Relaxed structures from a DFT study of the Ge vacancy at the 30° Shockley partial in Ge (Fd-3m)

They can include metastable forms and reference structures, such as a clean host or a free molecule. Learned potentials proposed many of the starting structures, and made any amorphous part.

The defect in the dipole's cell (Ge575), relaxed in r2SCAN:
575
Lattice="21.4749 -19.7064 0.976 20.3655 19.7064 -0.8394 0 0 16.0607" pbc="T T T"
Ge 12.511 9.431 -0.34
Ge 28.773 10.235 -0.274
Ge 17.224 6.147 -0.163
Ge 26.491 6.962 -0.17
Ge 19.524 9.418 -0.153
Ge 26.468 9.41 -0.19
Ge 14.843 10.265 -0.238
Ge 14.859 12.748 -0.237
Ge 17.207 13.535 -0.151
Ge 17.28 3.688 -0.087
Ge 24.244 3.684 -0.056
Ge 24.186 6.138 -0.121
Ge 19.546 6.959 -0.129
Ge 21.845 10.232 -0.144
Ge 21.852 12.692 -0.123
Ge 24.168 13.51 -0.146
Ge 17.258 15.999 -0.088
Ge 24.205 15.967 -0.084
Ge 21.942 2.861 -0.038
Ge 19.602 16.814 -0.049
Ge 19.754 -0.416 0.096
Ge 15.204 0.404 0.079
Ge 22.056 0.405 0.08
Ge 19.893 -2.872 0.198
Ge 12.94 -0.433 0.156
Ge 12.972 -2.905 0.288
Ge 26.9 -2.851 0.281
Ge 29.332 -6.934 0.432
Ge 10.748 -6.31 0.46
Ge 31.66 -6.071 0.526
Ge 10.742 -3.901 0.459
Ge 31.671 -3.567 0.464
Ge 8.412 -7.036 0.585
Ge 6.144 -2.903 0.699
Ge 34.031 -2.807 0.843
Ge 6.207 -0.415 0.872
Ge 3.953 0.428 0.96
Ge 41.231 -0.416 1.053
Ge 38.918 0.421 1.081
Ge 34.195 -0.346 1.236
Ge 4.232 2.887 1.194
Ge 6.601 3.689 1.278
Ge 6.647 6.158 1.367
Ge 34.537 3.766 1.488
Ge 34.571 6.201 1.539
Ge 8.995 6.945 1.579
Ge 11.344 10.28 1.638
Ge 13.711 6.14 1.747
Ge 29.949 7.004 1.705
Ge 29.941 9.443 1.711
Ge 9.603 -0.658 1.793
Ge 11.436 2.81 1.754
Ge 32.228 3.009 1.757
Ge 13.755 3.673 1.835
Ge 27.653 6.166 1.838
Ge 16.037 6.97 1.821
Ge 16.022 9.438 1.787
Ge 18.354 10.245 1.844
Ge 25.314 10.224 1.829
Ge 25.313 12.674 1.845
Ge 18.46 2.864 1.948
Ge 27.684 3.719 1.918
Ge 20.713 6.137 1.892
Ge 23.026 6.954 1.887
Ge 23.001 9.409 1.863
Ge 18.367 12.709 1.862
Ge 20.696 13.522 1.887
Ge 23.071 16.808 1.941
Ge 25.402 2.872 1.966
Ge 20.773 3.68 1.959
Ge 20.746 15.982 1.952
Ge 16.295 -0.42 2.141
Ge 23.248 -0.414 2.09
Ge 30.051 -0.379 2.066
Ge 11.752 0.381 2.135
Ge 18.596 0.409 2.105
Ge 25.542 0.419 2.069
Ge 18.739 -16.824 2.171
Ge 21.069 -15.993 2.154
Ge 21.126 -13.533 2.239
Ge 21.074 -3.689 2.216
Ge 16.425 -2.878 2.229
Ge 23.388 -2.868 2.226
Ge 16.515 -12.695 2.3
Ge 23.455 -12.711 2.259
Ge 16.522 -10.244 2.33
Ge 23.476 -10.248 2.295
Ge 18.833 -9.422 2.291
Ge 25.806 -9.431 2.346
Ge 18.813 -6.967 2.281
Ge 25.799 -6.966 2.329
Ge 14.174 -6.172 2.347
Ge 21.127 -6.146 2.272
Ge 14.132 -3.716 2.293
Ge 28.09 -3.673 2.333
Ge 28.126 -6.14 2.411
Ge 9.584 -3.016 2.434
Ge 30.407 -2.806 2.408
Ge 32.21 0.644 2.365
Ge 30.492 -10.272 2.511
Ge 11.895 -9.473 2.457
Ge 11.883 -7.031 2.479
Ge 32.839 -6.937 2.566
Ge 7.258 -6.23 2.615
Ge 7.279 -3.788 2.654
Ge 35.188 -6.152 2.754
Ge 35.237 -3.686 2.822
Ge 7.58 0.372 2.797
Ge 37.602 -2.891 2.916
Ge 2.812 -0.424 2.945
Ge 0.52 0.419 2.987
Ge 37.868 -0.431 3.113
Ge 35.615 0.422 3.158
Ge 7.799 2.822 3.268
Ge 35.69 2.895 3.431
Ge 10.174 6.083 3.624
Ge 33.424 7.011 3.57
Ge 10.171 3.584 3.686
Ge 31.098 3.881 3.745
Ge 31.09 6.286 3.722
Ge 12.508 6.943 3.725
Ge 12.511 9.43 3.676
Ge 26.475 9.42 3.831
Ge 14.85 10.243 3.787
Ge 28.791 10.225 3.754
Ge 14.874 12.712 3.798
Ge 14.95 2.856 3.89
Ge 28.865 2.895 3.906
Ge 17.271 3.685 3.93
Ge 17.214 6.149 3.853
Ge 24.197 6.141 3.899
Ge 19.539 6.96 3.886
Ge 26.502 6.972 3.855
Ge 19.52 9.42 3.859
Ge 21.843 10.237 3.87
Ge 21.855 12.697 3.887
Ge 17.213 13.521 3.877
Ge 24.176 13.515 3.865
Ge 17.272 15.982 3.947
Ge 24.221 15.974 3.923
Ge 21.949 2.863 3.984
Ge 24.25 3.686 3.971
Ge 19.608 16.808 3.978
Ge 19.803 -0.412 4.109
Ge 26.644 -0.408 4.124
Ge 15.081 0.402 4.129
Ge 22.102 0.41 4.1
Ge 28.907 0.426 4.067
Ge 22.209 -16.819 4.154
Ge 17.627 -15.978 4.209
Ge 24.552 -15.99 4.183
Ge 17.599 -3.696 4.238
Ge 19.902 -2.868 4.214
Ge 12.772 -0.457 4.235
Ge 17.666 -13.522 4.286
Ge 24.614 -13.527 4.269
Ge 19.981 -12.703 4.258
Ge 26.954 -12.715 4.339
Ge 19.992 -10.244 4.294
Ge 15.366 -9.426 4.349
Ge 22.312 -9.425 4.3
Ge 15.347 -6.976 4.343
Ge 22.294 -6.967 4.289
Ge 17.653 -6.15 4.29
Ge 24.616 -6.152 4.32
Ge 24.567 -3.693 4.258
Ge 12.975 -2.906 4.311
Ge 26.881 -2.859 4.302
Ge 13.066 -10.267 4.436
Ge 26.983 -10.244 4.367
Ge 29.334 -6.945 4.443
Ge 29.323 -9.429 4.49
Ge 10.703 -6.182 4.486
Ge 31.671 -6.087 4.537
Ge 10.687 -3.717 4.491
Ge 31.683 -3.593 4.475
Ge 8.409 -7.032 4.609
Ge 6.185 -2.935 4.705
Ge 34.081 -2.857 4.83
Ge 6.394 -0.464 4.813
Ge 4.088 0.405 4.918
Ge 32.314 0.631 4.927
Ge 34.465 -0.422 5.149
Ge 41.232 -0.426 5.128
Ge 38.954 0.419 5.179
Ge 4.249 2.874 5.196
Ge 6.611 3.677 5.272
Ge 6.653 6.149 5.371
Ge 34.585 3.776 5.47
Ge 34.59 6.211 5.546
Ge 32.298 2.972 5.641
Ge 8.999 6.941 5.589
Ge 11.342 10.277 5.655
Ge 11.402 2.793 5.785
Ge 13.697 6.13 5.769
Ge 16.029 6.957 5.845
Ge 29.964 6.993 5.781
Ge 16.022 9.424 5.812
Ge 29.948 9.434 5.76
Ge 25.31 10.228 5.845
Ge 13.735 3.656 5.856
Ge 27.719 3.699 5.918
Ge 20.712 6.141 5.904
Ge 27.665 6.153 5.857
Ge 23.026 6.957 5.9
Ge 22.998 9.411 5.877
Ge 18.355 10.234 5.863
Ge 18.377 12.694 5.882
Ge 25.304 12.675 5.866
Ge 20.704 13.517 5.904
Ge 30.288 -0.356 5.985
Ge 18.461 2.868 5.961
Ge 25.424 2.866 5.985
Ge 20.771 3.685 5.973
Ge 20.76 15.976 5.968
Ge 23.086 16.806 5.953
Ge 16.331 -0.421 6.11
Ge 23.251 -0.414 6.145
Ge 18.623 0.413 6.092
Ge 25.55 0.412 6.143
Ge 18.754 -16.816 6.196
Ge 21.076 -15.982 6.18
Ge 21.073 -3.688 6.236
Ge 16.431 -2.877 6.237
Ge 23.385 -2.87 6.247
Ge 21.131 -13.523 6.259
Ge 16.53 -12.685 6.311
Ge 23.457 -12.701 6.278
Ge 16.527 -10.236 6.346
Ge 23.481 -10.239 6.312
Ge 18.837 -9.418 6.309
Ge 18.814 -6.964 6.301
Ge 25.809 -6.957 6.342
Ge 21.126 -6.145 6.291
Ge 14.139 -3.717 6.316
Ge 28.111 -3.658 6.342
Ge 11.575 0.355 6.258
Ge 25.812 -9.423 6.363
Ge 11.888 -7.033 6.447
Ge 14.18 -6.172 6.356
Ge 28.141 -6.129 6.42
Ge 30.445 -2.797 6.411
Ge 30.491 -10.278 6.525
Ge 11.897 -9.47 6.451
Ge 32.835 -6.943 6.588
Ge 7.251 -6.238 6.643
Ge 9.549 -3.007 6.582
Ge 7.255 -3.797 6.706
Ge 35.186 -6.167 6.774
Ge 35.24 -3.706 6.841
Ge 37.595 -2.889 6.937
Ge 2.9 -0.425 6.915
Ge 7.387 0.409 6.92
Ge 0.618 0.419 6.972
Ge 37.782 -0.42 7.171
Ge 35.504 0.461 7.21
Ge 9.527 -0.652 7.252
Ge 7.761 2.844 7.302
Ge 35.668 2.92 7.456
Ge 10.163 6.088 7.644
Ge 33.437 7.002 7.586
Ge 10.15 3.592 7.708
Ge 31.16 6.115 7.738
Ge 12.501 6.946 7.745
Ge 12.508 9.433 7.694
Ge 31.202 3.64 7.773
Ge 26.471 9.41 7.842
Ge 14.848 10.245 7.808
Ge 28.782 10.222 7.778
Ge 14.873 12.717 7.821
Ge 14.962 2.855 7.902
Ge 28.894 2.884 7.921
Ge 17.276 3.69 7.945
Ge 17.22 6.15 7.871
Ge 24.19 6.138 7.911
Ge 19.543 6.962 7.903
Ge 26.495 6.963 7.861
Ge 19.521 9.42 7.879
Ge 21.842 10.235 7.887
Ge 21.849 12.694 7.909
Ge 17.218 13.516 7.888
Ge 24.166 13.513 7.887
Ge 24.203 15.97 7.948
Ge 21.946 2.861 7.995
Ge 24.249 3.683 7.976
Ge 17.281 15.975 7.956
Ge 19.621 16.808 7.989
Ge 19.765 -0.413 8.136
Ge 26.833 -0.405 8.124
Ge 15.198 0.404 8.11
Ge 22.072 0.407 8.128
Ge 29.166 0.445 8.064
Ge 22.232 -16.816 8.165
Ge 17.622 -15.981 8.23
Ge 24.57 -15.989 8.19
Ge 19.897 -2.869 8.231
Ge 12.934 -0.433 8.187
Ge 17.664 -13.523 8.304
Ge 24.623 -13.527 8.279
Ge 19.981 -12.701 8.277
Ge 26.964 -12.72 8.35
Ge 19.996 -10.242 8.311
Ge 22.316 -9.422 8.317
Ge 22.304 -6.961 8.303
Ge 17.643 -6.149 8.308
Ge 24.626 -6.144 8.334
Ge 17.593 -3.693 8.256
Ge 24.581 -3.683 8.27
Ge 12.971 -2.906 8.32
Ge 26.906 -2.861 8.317
Ge 26.988 -10.247 8.381
Ge 15.362 -9.433 8.367
Ge 15.337 -6.982 8.362
Ge 13.052 -10.257 8.452
Ge 29.325 -9.427 8.504
Ge 29.333 -6.941 8.459
Ge 10.748 -6.311 8.494
Ge 10.74 -3.902 8.492
Ge 31.681 -3.577 8.5
Ge 8.415 -7.046 8.628
Ge 31.667 -6.075 8.556
Ge 6.141 -2.9 8.73
Ge 34.077 -2.849 8.835
Ge 6.199 -0.412 8.903
Ge 3.942 0.428 8.993
Ge 41.31 -0.426 9.106
Ge 39.031 0.415 9.148
Ge 34.395 -0.415 9.201
Ge 4.23 2.887 9.226
Ge 6.599 3.688 9.309
Ge 6.646 6.158 9.399
Ge 34.578 3.755 9.526
Ge 34.589 6.193 9.569
Ge 8.994 6.946 9.612
Ge 11.342 10.286 9.674
Ge 9.597 -0.656 9.822
Ge 11.432 2.811 9.785
Ge 32.321 2.886 9.842
Ge 13.708 6.141 9.779
Ge 29.984 6.935 9.76
Ge 16.023 9.432 9.832
Ge 29.957 9.395 9.757
Ge 13.751 3.673 9.866
Ge 27.712 3.705 9.915
Ge 20.711 6.138 9.921
Ge 27.667 6.151 9.855
Ge 16.036 6.966 9.86
Ge 23.024 6.955 9.915
Ge 23 9.409 9.893
Ge 18.354 10.241 9.882
Ge 25.312 10.223 9.858
Ge 18.37 12.703 9.905
Ge 25.312 12.674 9.875
Ge 20.697 13.519 9.925
Ge 18.458 2.864 9.977
Ge 25.426 2.863 9.984
Ge 20.771 3.681 9.987
Ge 20.75 15.977 9.994
Ge 23.073 16.807 9.979
Ge 23.301 -0.411 10.128
Ge 18.59 0.408 10.132
Ge 25.621 0.413 10.114
Ge 18.761 -16.82 10.209
Ge 21.084 -15.987 10.192
Ge 21.081 -3.684 10.248
Ge 16.289 -0.422 10.17
Ge 30.244 -0.361 10.196
Ge 11.746 0.381 10.165
Ge 21.135 -13.528 10.273
Ge 16.527 -12.693 10.332
Ge 23.462 -12.707 10.292
Ge 23.481 -10.244 10.327
Ge 18.838 -9.419 10.322
Ge 18.818 -6.964 10.312
Ge 21.133 -6.142 10.303
Ge 14.13 -3.719 10.325
Ge 16.423 -2.88 10.26
Ge 23.399 -2.866 10.258
Ge 16.527 -10.243 10.362
Ge 25.811 -9.428 10.377
Ge 25.805 -6.962 10.358
Ge 14.172 -6.176 10.38
Ge 28.133 -6.138 10.439
Ge 28.107 -3.671 10.36
Ge 30.49 -10.27 10.544
Ge 11.895 -9.479 10.493
Ge 11.881 -7.036 10.513
Ge 9.582 -3.014 10.464
Ge 30.429 -2.814 10.452
Ge 32.517 0.504 10.492
Ge 32.833 -6.927 10.607
Ge 7.255 -6.226 10.645
Ge 7.277 -3.784 10.685
Ge 35.183 -6.145 10.795
Ge 7.574 0.374 10.827
Ge 35.224 -3.671 10.859
Ge 37.609 -2.903 10.947
Ge 2.827 -0.426 10.996
Ge 0.54 0.415 11.05
Ge 35.722 0.385 11.146
Ge 37.96 -0.458 11.16
Ge 7.799 2.823 11.299
Ge 35.706 2.856 11.464
Ge 33.422 6.977 11.601
Ge 10.17 3.585 11.717
Ge 10.174 6.084 11.656
Ge 12.51 9.432 11.709
Ge 31.123 6.164 11.784
Ge 12.508 6.945 11.758
Ge 28.789 10.22 11.772
Ge 14.844 10.254 11.826
Ge 14.862 12.732 11.841
Ge 14.949 2.855 11.919
Ge 28.86 2.901 11.918
Ge 31.159 3.711 11.855
Ge 17.215 6.144 11.886
Ge 24.198 6.137 11.92
Ge 19.538 6.958 11.917
Ge 26.506 6.96 11.872
Ge 19.521 9.418 11.893
Ge 26.476 9.411 11.855
Ge 21.843 10.235 11.901
Ge 21.856 12.695 11.922
Ge 17.207 13.523 11.915
Ge 24.176 13.513 11.898
Ge 21.953 2.862 12.005
Ge 17.27 3.682 11.961
Ge 24.257 3.681 11.985
Ge 17.258 15.983 11.988
Ge 24.224 15.973 11.957
Ge 19.599 16.805 12.015
Ge 19.8 -0.415 12.128
Ge 22.102 0.407 12.112
Ge 22.217 -16.818 12.191
Ge 17.632 -15.98 12.249
Ge 24.557 -15.989 12.219
Ge 19.9 -2.872 12.242
Ge 26.756 -0.394 12.179
Ge 15.075 0.4 12.157
Ge 29.054 0.466 12.169
Ge 17.667 -13.527 12.321
Ge 24.617 -13.525 12.303
Ge 19.984 -12.701 12.293
Ge 19.994 -10.242 12.327
Ge 22.317 -9.42 12.332
Ge 22.302 -6.959 12.321
Ge 17.649 -6.157 12.32
Ge 17.596 -3.701 12.268
Ge 24.585 -3.679 12.289
Ge 12.972 -2.908 12.341
Ge 26.913 -2.846 12.337
Ge 12.767 -0.458 12.263
Ge 26.956 -12.714 12.373
Ge 26.984 -10.241 12.399
Ge 15.361 -9.442 12.381
Ge 15.343 -6.987 12.375
Ge 24.629 -6.14 12.351
Ge 13.061 -10.289 12.468
Ge 29.32 -9.428 12.524
Ge 29.326 -6.941 12.477
Ge 10.7 -6.183 12.516
Ge 10.685 -3.717 12.521
Ge 31.656 -3.59 12.525
Ge 8.408 -7.034 12.633
Ge 31.652 -6.086 12.584
Ge 6.185 -2.931 12.736
Ge 33.989 -2.743 12.789
Ge 34.005 -0.2 12.785
Ge 6.399 -0.462 12.85
Ge 4.096 0.406 12.961
Ge 41.225 -0.43 13.187
Ge 38.94 0.418 13.243
Ge 4.254 2.876 13.231
Ge 6.615 3.678 13.305
Ge 6.656 6.151 13.404
Ge 34.452 3.617 13.504
Ge 34.529 6.105 13.571
Ge 9.001 6.943 13.622
Ge 11.343 10.281 13.687
Ge 32.154 2.56 13.805
Ge 11.404 2.792 13.815
Ge 13.699 6.128 13.798
Ge 29.954 6.985 13.783
Ge 16.022 9.426 13.842
Ge 29.943 9.43 13.772
Ge 13.737 3.655 13.886
Ge 27.714 3.695 13.946
Ge 20.714 6.138 13.932
Ge 27.654 6.147 13.882
Ge 16.03 6.957 13.875
Ge 23.028 6.952 13.925
Ge 22.999 9.407 13.905
Ge 18.355 10.235 13.895
Ge 25.311 10.222 13.871
Ge 18.374 12.697 13.915
Ge 25.306 12.671 13.894
Ge 20.703 13.516 13.936
Ge 18.463 2.864 13.988
Ge 25.417 2.871 14.007
Ge 20.774 3.681 13.998
Ge 20.757 15.976 14
Ge 23.084 16.805 13.985
Ge 16.328 -0.423 14.135
Ge 30.527 -0.044 14.134
Ge 18.619 0.409 14.112
Ge 25.533 0.414 14.137
Ge 18.754 -16.816 14.232
Ge 21.079 -15.981 14.215
Ge 23.236 -0.417 14.152
Ge 21.134 -13.52 14.292
Ge 16.485 -12.745 14.342
Ge 23.463 -12.694 14.311
Ge 23.49 -10.226 14.343
Ge 18.82 -9.443 14.339
Ge 18.803 -6.981 14.331
Ge 21.12 -6.155 14.32
Ge 14.136 -3.72 14.345
Ge 21.067 -3.695 14.263
Ge 16.428 -2.88 14.266
Ge 23.384 -2.873 14.272
Ge 11.578 0.354 14.289
Ge 16.501 -10.277 14.376
Ge 25.825 -9.403 14.395
Ge 25.83 -6.924 14.375
Ge 14.178 -6.176 14.385
Ge 28.168 -3.573 14.377
Ge 11.893 -9.479 14.477
Ge 11.886 -7.038 14.475
Ge 28.172 -6.077 14.456
Ge 30.522 -2.624 14.459
Ge 30.492 -10.273 14.558
Ge 32.827 -6.935 14.62
Ge 9.551 -3.006 14.612
Ge 7.249 -6.234 14.664
Ge 7.256 -3.794 14.732
Ge 35.154 -6.088 14.786
Ge 35.173 -3.586 14.843
Ge 37.552 -2.861 14.956
Ge 2.898 -0.427 14.955
Ge 0.612 0.418 15.017
Ge 7.396 0.409 14.952
Ge 37.581 -0.385 15.144
Ge 35.192 0.476 15.143
Ge 9.533 -0.652 15.286
Ge 7.766 2.845 15.333
Ge 35.617 2.892 15.497
Ge 33.418 6.983 15.605
Ge 10.155 3.592 15.739
Ge 10.166 6.089 15.675
Ge 31.128 3.694 15.764
Ge 31.119 6.158 15.756
Ge 12.504 6.945 15.773
Ge 14.966 2.854 15.931
Ge 29.03 0.448 16.036
Ge 28.838 2.902 15.987
Ge 26.73 -0.401 16.14
Ge 22.233 -16.817 16.197
Ge 24.57 -15.988 16.222
Ge 17.586 -15.997 16.254
Ge 17.645 -13.54 16.334
Ge 24.625 -13.525 16.31
Ge 19.966 -12.71 16.305
Ge 19.988 -10.25 16.341
Ge 22.31 -9.426 16.346
Ge 22.298 -6.965 16.333
Ge 17.639 -6.155 16.337
Ge 17.589 -3.697 16.284
Ge 24.574 -3.684 16.298
Ge 26.965 -12.718 16.38
Ge 26.988 -10.243 16.412
Ge 15.355 -9.442 16.395
Ge 15.332 -6.987 16.39
Ge 24.623 -6.144 16.364
Ge 13.046 -10.268 16.476
Ge 29.324 -9.423 16.534
